Relaxed structures from a DFT study of an adlayer of atomic Cl on Ni-terminated δ-Ni2Si(100) (axes b < a < c)

They can include metastable forms and reference structures, such as a clean host or a free molecule. Learned potentials proposed many of the starting structures, and made any amorphous part.

A slab (Cl10Ni48Si24), relaxed in rev-vdW-DF2 with the first 32 atoms held:
82
Lattice="10.2355 0 0 -0.551 10.2207 0 0 0 22.5" pbc="T T F"
Ni 0.311 1.679 6
Ni 7.85 4.234 6
Ni 5.154 6.789 6
Ni 2.457 9.344 6
Ni 4.737 0.949 6.646
Ni 2.041 3.504 6.646
Ni 9.58 6.059 6.646
Ni 6.883 8.614 6.646
Si 9.008 0.055 6.872
Si 6.311 2.61 6.872
Si 3.615 5.165 6.872
Si 0.918 7.72 6.872
Si 2.542 1.332 7.232
Si -0.155 3.887 7.232
Si 7.384 6.443 7.232
Si 4.687 8.998 7.232
Ni 8.507 2.226 7.459
Ni 5.81 4.782 7.459
Ni 3.114 7.337 7.459
Ni 0.417 9.892 7.459
Ni 6.777 0.401 8.104
Ni 4.081 2.956 8.104
Ni 1.384 5.511 8.104
Ni 8.923 8.067 8.104
Ni 0.762 2.154 8.508
Ni 8.3 4.709 8.508
Ni 5.604 7.264 8.508
Ni 2.907 9.819 8.508
Ni 9.268 0.329 9.154
Ni 6.571 2.884 9.154
Ni 3.874 5.439 9.154
Ni 1.178 7.994 9.154
Si 4.989 1.214 9.324
Si 2.288 3.771 9.301
Si 9.832 6.324 9.324
Si 7.13 8.882 9.302
Si 8.727 2.478 9.777
Si 6.074 5.024 9.762
Si 3.334 7.588 9.777
Si 0.681 10.134 9.762
Ni 2.782 1.6 9.9
Ni 0.098 4.162 9.92
Ni 7.624 6.71 9.9
Ni 4.939 9.272 9.92
Ni 4.566 3.338 10.592
Ni 9.408 8.448 10.592
Ni 7.129 0.888 10.67
Ni 1.736 5.998 10.671
Ni 0.383 1.775 10.958
Ni 7.974 4.289 11.025
Ni 5.224 6.885 10.959
Ni 2.579 9.398 11.026
Ni 4.739 0.998 11.588
Ni 2.001 3.508 11.564
Ni 9.581 6.11 11.588
Ni 6.842 8.619 11.564
Si 9.074 0.059 11.695
Si 3.681 5.169 11.696
Ni 5.831 4.765 12.14
Ni 0.437 9.876 12.141
Si 2.559 1.38 12.242
Si 6.301 2.561 12.244
Si -0.182 3.879 12.249
Si 7.401 6.491 12.242
Si 0.908 7.672 12.245
Si 4.659 8.988 12.249
Ni 8.519 2.195 12.313
Ni 3.125 7.304 12.315
Ni 3.92 3.094 13.056
Ni 8.762 8.204 13.056
Ni 7.584 0.065 13.351
Ni 2.19 5.172 13.352
Cl 1.754 0.603 14.107
Cl 6.595 5.714 14.107
Cl -0.207 4.668 14.239
Cl 4.632 9.777 14.238
Cl 5.687 2.659 14.402
Cl 0.292 7.77 14.404
Cl 8.669 1.703 14.476
Cl 3.274 6.812 14.478
Cl 2.721 3.594 14.861
Cl 7.562 8.707 14.86

A slab (Cl10Ni48Si24), relaxed in rev-vdW-DF2 with the first 32 atoms held:
82
Lattice="10.2355 0 0 -0.551 10.2207 0 0 0 22.5" pbc="T T F"
Ni 0.311 1.679 6
Ni 7.85 4.234 6
Ni 5.154 6.789 6
Ni 2.457 9.344 6
Ni 4.737 0.949 6.646
Ni 2.041 3.504 6.646
Ni 9.58 6.059 6.646
Ni 6.883 8.614 6.646
Si 9.008 0.055 6.872
Si 6.311 2.61 6.872
Si 3.615 5.165 6.872
Si 0.918 7.72 6.872
Si 2.542 1.332 7.232
Si -0.155 3.887 7.232
Si 7.384 6.443 7.232
Si 4.687 8.998 7.232
Ni 8.507 2.226 7.459
Ni 5.81 4.782 7.459
Ni 3.114 7.337 7.459
Ni 0.417 9.892 7.459
Ni 6.777 0.401 8.104
Ni 4.081 2.956 8.104
Ni 1.384 5.511 8.104
Ni 8.923 8.067 8.104
Ni 0.762 2.154 8.508
Ni 8.3 4.709 8.508
Ni 5.604 7.264 8.508
Ni 2.907 9.819 8.508
Ni 9.268 0.329 9.154
Ni 6.571 2.884 9.154
Ni 3.874 5.439 9.154
Ni 1.178 7.994 9.154
Si 4.988 1.219 9.297
Si 2.294 3.772 9.316
Si 9.835 6.324 9.297
Si 7.131 8.876 9.279
Si 6.069 5.058 9.701
Si 3.376 7.61 9.701
Si 8.732 2.516 9.789
Si 0.694 10.132 9.788
Ni 2.805 1.605 9.922
Ni 0.103 4.165 9.922
Ni 7.634 6.692 9.918
Ni 4.923 9.26 9.918
Ni 7.154 0.861 10.524
Ni 9.362 8.468 10.524
Ni 4.605 3.442 10.656
Ni 1.841 6.061 10.656
Ni 0.333 1.702 10.999
Ni 5.122 6.756 11.007
Ni 7.77 4.314 11.149
Ni 2.541 9.269 11.149
Ni 6.813 8.54 11.507
Ni 4.753 1.017 11.553
Ni 1.964 3.423 11.56
Ni 9.647 6.079 11.553
Si 8.39 10.204 11.743
Si 3.525 5.07 11.855
Si 6.27 2.652 12.12
Si 0.962 7.681 12.12
Si 2.505 1.201 12.238
Si 9.952 3.844 12.238
Ni 8.465 2.148 12.257
Si 7.43 6.436 12.282
Si 4.679 9.043 12.282
Ni 0.341 9.846 12.257
Ni 5.707 4.925 12.64
Ni 3.262 7.242 12.641
Ni 6.894 0.366 12.967
Ni 8.882 8.182 12.967
Ni 3.868 3.005 13.119
Ni 1.444 5.302 13.119
Cl 4.829 6.447 14.087
Cl 5.833 3.339 14.341
Cl 1.672 7.282 14.342
Cl 3.007 1.136 14.352
Cl 8.27 1.492 14.404
Cl 9.86 4.341 14.352
Cl -0.304 9.616 14.404
Cl 7.906 6.874 14.475
Cl 5.091 9.542 14.475
Cl 2.698 4.197 14.685

A slab (Cl10Ni48Si24), relaxed in rev-vdW-DF2 with the first 32 atoms held:
82
Lattice="10.2355 0 0 -0.551 10.2207 0 0 0 22.5" pbc="T T F"
Ni 0.311 1.679 6
Ni 7.85 4.234 6
Ni 5.154 6.789 6
Ni 2.457 9.344 6
Ni 4.737 0.949 6.646
Ni 2.041 3.504 6.646
Ni 9.58 6.059 6.646
Ni 6.883 8.614 6.646
Si 9.008 0.055 6.872
Si 6.311 2.61 6.872
Si 3.615 5.165 6.872
Si 0.918 7.72 6.872
Si 2.542 1.332 7.232
Si -0.155 3.887 7.232
Si 7.384 6.443 7.232
Si 4.687 8.998 7.232
Ni 8.507 2.226 7.459
Ni 5.81 4.782 7.459
Ni 3.114 7.337 7.459
Ni 0.417 9.892 7.459
Ni 6.777 0.401 8.104
Ni 4.081 2.956 8.104
Ni 1.384 5.511 8.104
Ni 8.923 8.067 8.104
Ni 0.762 2.154 8.508
Ni 8.3 4.709 8.508
Ni 5.604 7.264 8.508
Ni 2.907 9.819 8.508
Ni 9.268 0.329 9.154
Ni 6.571 2.884 9.154
Ni 3.874 5.439 9.154
Ni 1.178 7.994 9.154
Si 4.985 1.204 9.309
Si 2.285 3.767 9.287
Si 7.142 8.875 9.333
Si 9.839 6.334 9.378
Si 6.068 5.063 9.745
Si 8.739 2.462 9.786
Si 3.357 7.587 9.775
Si 0.638 10.136 9.783
Ni 2.777 1.581 9.91
Ni 0.094 4.146 9.914
Ni 7.651 6.705 9.922
Ni 4.941 9.261 9.934
Ni 4.462 3.429 10.53
Ni 1.777 5.976 10.584
Ni 9.326 8.519 10.638
Ni 7.234 0.768 10.658
Ni 0.347 1.761 11.032
Ni 7.982 4.35 10.979
Ni 5.263 6.919 11.004
Ni 2.513 9.402 10.981
Ni 2.059 3.495 11.542
Ni 4.696 0.893 11.57
Ni 6.944 8.619 11.592
Si 6.29 2.651 11.686
Ni 9.666 6.035 11.67
Si 3.627 5.155 11.903
Ni 5.803 4.775 12.123
Si 0.916 7.689 12.141
Si 8.952 0.052 12.229
Ni 3.161 7.347 12.19
Ni 0.385 9.864 12.182
Si 2.535 1.351 12.254
Ni 8.464 2.251 12.275
Si -0.121 3.83 12.289
Si 7.466 6.447 12.301
Si 4.768 9.006 12.34
Ni 4.168 2.863 13.001
Ni 1.639 5.396 13.105
Ni 8.984 7.951 13.155
Ni 6.42 1.061 13.266
Cl 1.733 0.595 14.144
Cl 6.59 5.537 14.09
Cl 2.071 7.462 14.221
Cl 7.88 2.371 14.423
Cl 0.242 4.078 14.406
Cl 3.425 4.476 14.425
Cl 5.163 8.718 14.411
Cl 8.3 9.713 14.377
Cl 4.798 1.59 14.725
Cl 9.259 6.94 15.071

A slab (Cl12Ni48Si24), relaxed in rev-vdW-DF2 with the first 32 atoms held:
84
Lattice="10.2355 0 0 -0.551 10.2207 0 0 0 22.5" pbc="T T F"
Ni 0.311 1.679 6
Ni 7.85 4.234 6
Ni 5.154 6.789 6
Ni 2.457 9.344 6
Ni 4.737 0.949 6.646
Ni 2.041 3.504 6.646
Ni 9.58 6.059 6.646
Ni 6.883 8.614 6.646
Si 9.008 0.055 6.872
Si 6.311 2.61 6.872
Si 3.615 5.165 6.872
Si 0.918 7.72 6.872
Si 2.542 1.332 7.232
Si -0.155 3.887 7.232
Si 7.384 6.443 7.232
Si 4.687 8.998 7.232
Ni 8.507 2.226 7.459
Ni 5.81 4.782 7.459
Ni 3.114 7.337 7.459
Ni 0.417 9.892 7.459
Ni 6.777 0.401 8.104
Ni 4.081 2.956 8.104
Ni 1.384 5.511 8.104
Ni 8.923 8.067 8.104
Ni 0.762 2.154 8.508
Ni 8.3 4.709 8.508
Ni 5.604 7.264 8.508
Ni 2.907 9.819 8.508
Ni 9.268 0.329 9.154
Ni 6.571 2.884 9.154
Ni 3.874 5.439 9.154
Ni 1.178 7.994 9.154
Si 2.312 3.769 9.277
Si 9.812 6.316 9.263
Si 4.979 1.198 9.399
Si 7.123 8.874 9.405
Si 8.709 2.512 9.761
Ni 0.137 4.159 9.844
Si 6.125 4.998 9.762
Si 3.383 7.641 9.787
Si 0.65 10.138 9.799
Ni 2.77 1.589 9.921
Ni 7.652 6.695 9.94
Ni 4.939 9.249 10.039
Ni 7.101 0.843 10.521
Ni 4.437 3.389 10.508
Ni 1.921 5.969 10.624
Ni 9.351 8.466 10.661
Ni 8.149 4.424 10.927
Ni 0.301 1.805 10.981
Ni 5.189 6.636 10.983
Ni 2.547 9.547 11.132
Ni 2.009 3.539 11.512
Ni 9.886 6.042 11.522
Si 8.932 0.179 11.712
Ni 4.766 1.203 11.725
Ni 6.986 8.414 11.672
Si 1.023 7.824 11.899
Ni 5.996 4.266 12.036
Si 3.691 5.11 11.979
Ni 8.201 2.304 12.126
Ni 3.227 7.418 12.198
Si 2.442 1.421 12.279
Si -0.139 3.841 12.285
Ni 0.332 9.948 12.297
Si 8.335 6.896 12.782
Ni 6.809 0.232 12.91
Si 4.026 9.612 12.975
Ni 3.969 3.142 13.082
Cl 5.343 7.691 13.09
Si 6.142 2.322 13.238
Ni 1.404 5.285 13.166
Ni 8.506 9.138 13.54
Cl 7.068 5.319 13.649
Cl 9.23 2.85 14.032
Cl 1.751 7.375 14.022
Cl 4.002 5.05 14.335
Cl 2.599 2.03 14.406
Cl 0.007 10.119 14.496
Cl 8.941 7.213 14.855
Cl 6.877 9.868 14.925
Cl 3.593 9.601 15.006
Cl 0.913 4.716 15.242
Cl 6.156 2.643 15.307

A slab (Cl12Ni48Si24), relaxed in rev-vdW-DF2 with the first 32 atoms held:
84
Lattice="10.2355 0 0 -0.551 10.2207 0 0 0 22.5" pbc="T T F"
Ni 0.311 1.679 6
Ni 7.85 4.234 6
Ni 5.154 6.789 6
Ni 2.457 9.344 6
Ni 4.737 0.949 6.646
Ni 2.041 3.504 6.646
Ni 9.58 6.059 6.646
Ni 6.883 8.614 6.646
Si 9.008 0.055 6.872
Si 6.311 2.61 6.872
Si 3.615 5.165 6.872
Si 0.918 7.72 6.872
Si 2.542 1.332 7.232
Si -0.155 3.887 7.232
Si 7.384 6.443 7.232
Si 4.687 8.998 7.232
Ni 8.507 2.226 7.459
Ni 5.81 4.782 7.459
Ni 3.114 7.337 7.459
Ni 0.417 9.892 7.459
Ni 6.777 0.401 8.104
Ni 4.081 2.956 8.104
Ni 1.384 5.511 8.104
Ni 8.923 8.067 8.104
Ni 0.762 2.154 8.508
Ni 8.3 4.709 8.508
Ni 5.604 7.264 8.508
Ni 2.907 9.819 8.508
Ni 9.268 0.329 9.154
Ni 6.571 2.884 9.154
Ni 3.874 5.439 9.154
Ni 1.178 7.994 9.154
Si 2.301 3.759 9.205
Si 9.811 6.323 9.259
Si 7.125 8.88 9.396
Si 4.976 1.188 9.45
Si 8.704 2.509 9.789
Ni 0.131 4.154 9.821
Si 6.126 4.984 9.799
Si 3.379 7.67 9.768
Si 0.646 10.116 9.816
Ni 2.756 1.571 9.907
Ni 7.654 6.7 9.976
Ni 4.943 9.258 10.04
Ni 4.426 3.357 10.437
Ni 1.897 6.005 10.525
Ni 7.098 0.864 10.561
Ni 9.375 8.438 10.707
Ni 5.231 6.714 10.926
Ni 0.326 1.785 11.001
Ni 8.136 4.441 10.975
Ni 2.58 9.594 11.202
Ni 2.02 3.531 11.427
Ni -0.272 6.024 11.508
Ni 6.906 8.488 11.638
Si 8.926 0.178 11.706
Si 3.741 5.102 11.696
Ni 4.856 1.35 11.832
Si 1.037 7.83 12.015
Ni 8.33 2.34 12.149
Ni 6.075 3.694 12.079
Ni 3.228 7.377 12.126
Si -0.109 3.828 12.228
Si 2.445 1.424 12.259
Ni 0.312 9.947 12.33
Si 8.218 6.845 12.549
Ni 6.758 0.25 12.998
Ni 1.838 5.359 13.045
Si 4.064 9.598 12.956
Ni 3.857 3.301 13.105
Cl 5.227 7.568 13.138
Cl 6.952 5.157 13.439
Ni 8.426 9.095 13.5
Si 5.988 2.21 13.824
Cl 1.532 7.319 14.145
Cl 0.255 4.218 14.335
Cl 2.541 1.977 14.364
Cl 8.137 2.401 14.4
Cl -0.137 10.124 14.527
Cl 3.668 4.99 14.571
Cl 8.734 7.08 14.687
Cl 6.746 9.612 14.948
Cl 3.487 9.529 14.953
Cl 5.419 2.328 15.83

A slab (Cl12Ni48Si24), relaxed in rev-vdW-DF2 with the first 32 atoms held:
84
Lattice="10.2355 0 0 -0.551 10.2207 0 0 0 22.5" pbc="T T F"
Ni 0.311 1.679 6
Ni 7.85 4.234 6
Ni 5.154 6.789 6
Ni 2.457 9.344 6
Ni 4.737 0.949 6.646
Ni 2.041 3.504 6.646
Ni 9.58 6.059 6.646
Ni 6.883 8.614 6.646
Si 9.008 0.055 6.872
Si 6.311 2.61 6.872
Si 3.615 5.165 6.872
Si 0.918 7.72 6.872
Si 2.542 1.332 7.232
Si -0.155 3.887 7.232
Si 7.384 6.443 7.232
Si 4.687 8.998 7.232
Ni 8.507 2.226 7.459
Ni 5.81 4.782 7.459
Ni 3.114 7.337 7.459
Ni 0.417 9.892 7.459
Ni 6.777 0.401 8.104
Ni 4.081 2.956 8.104
Ni 1.384 5.511 8.104
Ni 8.923 8.067 8.104
Ni 0.762 2.154 8.508
Ni 8.3 4.709 8.508
Ni 5.604 7.264 8.508
Ni 2.907 9.819 8.508
Ni 9.268 0.329 9.154
Ni 6.571 2.884 9.154
Ni 3.874 5.439 9.154
Ni 1.178 7.994 9.154
Si 2.294 3.756 9.227
Si 9.821 6.323 9.267
Si 4.982 1.203 9.383
Si 7.111 8.882 9.369
Si 6.127 5 9.727
Si 8.7 2.497 9.818
Ni 0.108 4.139 9.844
Si 3.373 7.653 9.757
Si 0.643 10.12 9.778
Ni 2.769 1.566 9.922
Ni 7.659 6.705 9.993
Ni 4.912 9.269 10.045
Ni 4.434 3.402 10.467
Ni 1.883 5.979 10.518
Ni 7.084 0.901 10.578
Ni 9.423 8.408 10.724
Ni 5.228 6.687 10.923
Ni 0.363 1.75 11.002
Ni 8.087 4.389 11.058
Ni 2.443 9.46 11.176
Ni 2.034 3.514 11.457
Ni -0.28 5.992 11.516
Si 8.924 0.131 11.65
Ni 6.838 8.558 11.593
Ni 4.649 1.134 11.684
Si 3.681 5.083 11.74
Ni 6.25 2.938 11.95
Ni 3.22 7.321 12.098
Si 1.012 7.753 12.196
Si 2.381 1.357 12.265
Ni 8.497 2.241 12.257
Si -0.075 3.804 12.258
Si 8.23 6.979 12.404
Ni 0.26 9.9 12.407
Ni 6.604 0.311 12.948
Cl 6.778 4.867 12.93
Si 3.982 9.474 12.943
Ni 3.972 3.111 13.013
Ni 1.73 5.401 13.056
Cl 5.219 7.507 13.158
Ni 8.364 9.114 13.483
Si 5.949 2.121 14.058
Cl 1.272 7.238 14.341
Cl 2.573 1.92 14.365
Cl 0.291 4.152 14.383
Cl 3.734 4.946 14.37
Cl 8.073 2.489 14.524
Cl 8.33 6.882 14.56
Cl -0.209 10.059 14.596
Cl 3.415 9.415 14.943
Cl 6.675 9.672 14.885
Cl 5.353 2.252 16.043

A slab (Cl12Ni48Si24), relaxed in rev-vdW-DF2 with the first 32 atoms held:
84
Lattice="10.2355 0 0 -0.551 10.2207 0 0 0 22.5" pbc="T T F"
Ni 0.311 1.679 6
Ni 7.85 4.234 6
Ni 5.154 6.789 6
Ni 2.457 9.344 6
Ni 4.737 0.949 6.646
Ni 2.041 3.504 6.646
Ni 9.58 6.059 6.646
Ni 6.883 8.614 6.646
Si 9.008 0.055 6.872
Si 6.311 2.61 6.872
Si 3.615 5.165 6.872
Si 0.918 7.72 6.872
Si 2.542 1.332 7.232
Si -0.155 3.887 7.232
Si 7.384 6.443 7.232
Si 4.687 8.998 7.232
Ni 8.507 2.226 7.459
Ni 5.81 4.782 7.459
Ni 3.114 7.337 7.459
Ni 0.417 9.892 7.459
Ni 6.777 0.401 8.104
Ni 4.081 2.956 8.104
Ni 1.384 5.511 8.104
Ni 8.923 8.067 8.104
Ni 0.762 2.154 8.508
Ni 8.3 4.709 8.508
Ni 5.604 7.264 8.508
Ni 2.907 9.819 8.508
Ni 9.268 0.329 9.154
Ni 6.571 2.884 9.154
Ni 3.874 5.439 9.154
Ni 1.178 7.994 9.154
Si 5 1.234 9.316
Si 2.268 3.781 9.337
Si 7.143 8.876 9.322
Si 9.81 6.314 9.431
Si 6.037 5.068 9.734
Si 3.323 7.599 9.745
Si 8.813 2.478 9.787
Si 0.662 10.1 9.805
Ni 2.803 1.605 9.877
Ni 4.968 9.315 9.889
Ni 0.09 4.125 9.987
Ni 7.573 6.701 9.966
Ni 4.568 3.404 10.556
Ni 9.309 8.438 10.612
Ni 7.258 0.964 10.692
Ni 1.636 5.948 10.655
Ni 7.809 4.206 10.911
Ni 2.674 9.528 10.924
Ni 5.209 7.057 10.976
Ni 0.495 1.676 11.123
Ni 4.827 1.064 11.583
Ni 2.232 3.366 11.607
Ni 6.871 8.868 11.592
Si 3.641 5.236 11.679
Ni 9.331 6.016 11.668
Si 9.145 0.107 11.961
Si 6.342 2.675 12.141
Ni 5.78 4.917 12.099
Ni 2.944 7.396 12.076
Si 2.613 1.15 12.234
Ni 0.561 9.606 12.194
Ni 8.679 2.366 12.272
Si 7.301 6.846 12.345
Si 4.653 9.078 12.312
Si 0.732 7.279 12.531
Ni 4.203 3.125 13.117
Si 0.594 3.273 13.1
Ni 1.937 5.254 13.145
Ni 6.602 0.371 13.233
Ni 8.906 8.263 13.232
Cl 8.943 4.463 13.336
Cl 6.254 6.006 14.009
Cl 3.679 8.127 14.033
Cl 8.643 0.954 14.083
Cl 3.302 1.31 14.265
Cl 6.187 2.896 14.398
Cl 0.457 9.557 14.382
Cl 0.776 6.473 14.643
Cl 3.425 4.619 14.709
Cl 0.635 2.792 15.123
Cl 8.125 7.949 15.223
Cl 5.523 10.034 15.287

A slab (Cl13Ni48Si24), relaxed in rev-vdW-DF2 with the first 32 atoms held:
85
Lattice="10.2355 0 0 -0.551 10.2207 0 0 0 22.5" pbc="T T F"
Ni 0.311 1.679 6
Ni 7.85 4.234 6
Ni 5.154 6.789 6
Ni 2.457 9.344 6
Ni 4.737 0.949 6.646
Ni 2.041 3.504 6.646
Ni 9.58 6.059 6.646
Ni 6.883 8.614 6.646
Si 9.008 0.055 6.872
Si 6.311 2.61 6.872
Si 3.615 5.165 6.872
Si 0.918 7.72 6.872
Si 2.542 1.332 7.232
Si -0.155 3.887 7.232
Si 7.384 6.443 7.232
Si 4.687 8.998 7.232
Ni 8.507 2.226 7.459
Ni 5.81 4.782 7.459
Ni 3.114 7.337 7.459
Ni 0.417 9.892 7.459
Ni 6.777 0.401 8.104
Ni 4.081 2.956 8.104
Ni 1.384 5.511 8.104
Ni 8.923 8.067 8.104
Ni 0.762 2.154 8.508
Ni 8.3 4.709 8.508
Ni 5.604 7.264 8.508
Ni 2.907 9.819 8.508
Ni 9.268 0.329 9.154
Ni 6.571 2.884 9.154
Ni 3.874 5.439 9.154
Ni 1.178 7.994 9.154
Si 4.998 1.227 9.313
Si 9.825 6.314 9.261
Si 7.146 8.894 9.323
Si 2.305 3.777 9.382
Si 3.383 7.62 9.693
Si 0.682 10.163 9.687
Si 8.752 2.446 9.817
Si 6.043 5.053 9.759
Ni 2.786 1.603 9.933
Ni 0.097 4.137 9.917
Ni 7.642 6.726 9.911
Ni 4.958 9.268 9.889
Ni 7.197 0.83 10.623
Ni 4.484 3.336 10.592
Ni 1.872 5.983 10.598
Ni 9.36 8.654 10.678
Ni 7.912 4.271 10.98
Ni 2.467 9.339 10.997
Ni 0.385 1.562 11.1
Ni 5.133 6.95 11.092
Ni 9.513 6.039 11.501
Ni 4.744 0.895 11.551
Ni 6.989 8.656 11.583
Ni 2.037 3.556 11.664
Si 0.855 7.677 11.787
Si 3.604 5.296 11.947
Ni 5.769 4.779 12.061
Si 9.05 0.03 12.23
Si 2.562 1.255 12.185
Si 6.16 2.535 12.249
Si -0.199 3.898 12.226
Si 4.746 8.99 12.228
Ni 8.42 2.186 12.254
Si 7.306 6.427 12.251
Ni 2.995 7.525 12.611
Ni 0.566 9.78 12.68
Ni 1.198 5.642 13.005
Ni 6.792 0.459 13.187
Ni 9.104 7.775 13.172
Cl 2.541 2.527 13.897
Cl 9.352 3.189 14.131
Cl 5.697 3.711 14.057
Cl 2.148 9.094 14.148
Cl 3.208 5.815 14.181
Cl 7.274 6.628 14.386
Cl 5.226 8.997 14.356
Cl 9.218 9.741 14.385
Cl 0.096 6.476 14.715
Cl 7.222 1.263 15.191
Cl 1.259 4.019 16.759
Cl 1.783 0.829 16.96
Ni 2.792 2.643 17.057
Cl 4.423 3.92 17.187

A slab (Cl13Ni48Si24), relaxed in rev-vdW-DF2 with the first 32 atoms held:
85
Lattice="10.2355 0 0 -0.551 10.2207 0 0 0 22.5" pbc="T T F"
Ni 0.311 1.679 6
Ni 7.85 4.234 6
Ni 5.154 6.789 6
Ni 2.457 9.344 6
Ni 4.737 0.949 6.646
Ni 2.041 3.504 6.646
Ni 9.58 6.059 6.646
Ni 6.883 8.614 6.646
Si 9.008 0.055 6.872
Si 6.311 2.61 6.872
Si 3.615 5.165 6.872
Si 0.918 7.72 6.872
Si 2.542 1.332 7.232
Si -0.155 3.887 7.232
Si 7.384 6.443 7.232
Si 4.687 8.998 7.232
Ni 8.507 2.226 7.459
Ni 5.81 4.782 7.459
Ni 3.114 7.337 7.459
Ni 0.417 9.892 7.459
Ni 6.777 0.401 8.104
Ni 4.081 2.956 8.104
Ni 1.384 5.511 8.104
Ni 8.923 8.067 8.104
Ni 0.762 2.154 8.508
Ni 8.3 4.709 8.508
Ni 5.604 7.264 8.508
Ni 2.907 9.819 8.508
Ni 9.268 0.329 9.154
Ni 6.571 2.884 9.154
Ni 3.874 5.439 9.154
Ni 1.178 7.994 9.154
Si 9.825 6.324 9.284
Si 4.973 1.218 9.422
Si 2.326 3.744 9.378
Si 7.128 8.891 9.395
Si 3.384 7.602 9.731
Si 8.685 2.494 9.765
Si 6.051 5.001 9.781
Si 0.684 10.177 9.779
Ni 0.132 4.169 9.885
Ni 7.627 6.716 9.904
Ni 4.929 9.237 9.939
Ni 2.785 1.582 10.014
Ni 7.109 0.817 10.585
Ni 1.852 6.05 10.601
Ni 9.342 8.508 10.574
Ni 4.565 3.255 10.719
Ni 0.257 1.834 10.936
Ni 8.022 4.405 10.934
Ni 5.281 6.892 10.976
Ni 2.519 9.335 11.044
Ni 9.759 6.059 11.545
Ni 1.988 3.484 11.596
Si 9.026 0.211 11.687
Ni 4.775 0.797 11.729
Si 3.707 5.233 11.673
Ni 7.043 8.618 11.724
Si 0.95 7.742 11.985
Ni 8.233 2.296 12.214
Si 9.962 3.839 12.197
Ni 5.917 4.686 12.151
Si 7.612 6.398 12.25
Ni 0.417 9.932 12.152
Si 4.883 8.966 12.321
Ni 3.221 7.326 12.411
Si 5.881 2.477 12.7
Si 3.004 0.411 13.056
Ni 1.734 5.403 13.114
Ni 9.085 7.93 13.125
Ni 6.833 0.397 13.316
Ni 3.87 3.764 13.308
Cl 2.119 2.312 13.627
Cl 6.885 5.473 14.052
Cl 1.644 7.411 14.106
Cl 4.624 7.722 14.106
Cl 7.347 8.829 14.139
Cl -0.025 4.379 14.25
Cl -0.196 10.052 14.225
Cl 8.349 2.021 14.358
Cl 5.298 2.854 14.784
Cl 2.778 10.145 15.03
Cl 3.105 4.97 15.069
Cl 9.222 7.097 15.267
Cl 6.257 0.191 15.565

A slab (Cl13Ni48Si24), relaxed in rev-vdW-DF2 with the first 32 atoms held:
85
Lattice="10.2355 0 0 -0.551 10.2207 0 0 0 22.5" pbc="T T F"
Ni 0.311 1.679 6
Ni 7.85 4.234 6
Ni 5.154 6.789 6
Ni 2.457 9.344 6
Ni 4.737 0.949 6.646
Ni 2.041 3.504 6.646
Ni 9.58 6.059 6.646
Ni 6.883 8.614 6.646
Si 9.008 0.055 6.872
Si 6.311 2.61 6.872
Si 3.615 5.165 6.872
Si 0.918 7.72 6.872
Si 2.542 1.332 7.232
Si -0.155 3.887 7.232
Si 7.384 6.443 7.232
Si 4.687 8.998 7.232
Ni 8.507 2.226 7.459
Ni 5.81 4.782 7.459
Ni 3.114 7.337 7.459
Ni 0.417 9.892 7.459
Ni 6.777 0.401 8.104
Ni 4.081 2.956 8.104
Ni 1.384 5.511 8.104
Ni 8.923 8.067 8.104
Ni 0.762 2.154 8.508
Ni 8.3 4.709 8.508
Ni 5.604 7.264 8.508
Ni 2.907 9.819 8.508
Ni 9.268 0.329 9.154
Ni 6.571 2.884 9.154
Ni 3.874 5.439 9.154
Ni 1.178 7.994 9.154
Si 4.989 1.211 9.278
Si 2.26 3.792 9.337
Si 9.84 6.306 9.418
Si 7.139 8.877 9.368
Si 6.048 5.065 9.725
Si 8.785 2.51 9.787
Si 3.327 7.596 9.769
Si 0.664 10.12 9.782
Ni 2.804 1.633 9.881
Ni 7.618 6.702 9.911
Ni 4.947 9.26 9.913
Ni 0.084 4.152 10.007
Ni 7.201 0.874 10.58
Ni 4.582 3.439 10.617
Ni 9.35 8.402 10.604
Ni 1.678 5.999 10.717
Ni 2.601 9.523 10.95
Ni 7.786 4.265 10.954
Ni 5.263 6.914 10.961
Ni 0.481 1.736 11.059
Ni 4.769 1.126 11.536
Si 9.15 0.07 11.633
Ni 2.085 3.489 11.62
Si 3.692 5.26 11.697
Ni 9.422 6.048 11.686
Ni 6.864 8.795 11.693
Si 6.374 2.646 12.004
Ni 3.07 7.427 12.125
Si 2.555 1.236 12.183
Ni 8.626 2.159 12.212
Ni 0.482 9.714 12.222
Si 7.319 6.662 12.252
Si 4.659 9.235 12.254
Ni 5.811 4.88 12.39
Si 0.817 7.441 12.469
Si 0.392 3.139 13.064
Ni 6.665 0.564 13.172
Ni 3.918 3.367 13.164
Ni 8.901 8.149 13.229
Ni 2.125 5.284 13.285
Cl 9.28 4.766 13.533
Cl 3.873 8.377 14.045
Cl 5.932 3.335 14.123
Cl 6.246 6.242 14.104
Cl 3.221 1.343 14.18
Cl 7.113 9.072 14.18
Cl 8.389 1.759 14.328
Cl 0.096 9.785 14.369
Cl 1.307 6.85 14.563
Cl 3.339 4.632 15.04
Cl 0.756 2.825 15.096
Cl 5.801 0.605 15.356
Cl 8.821 7.178 15.356
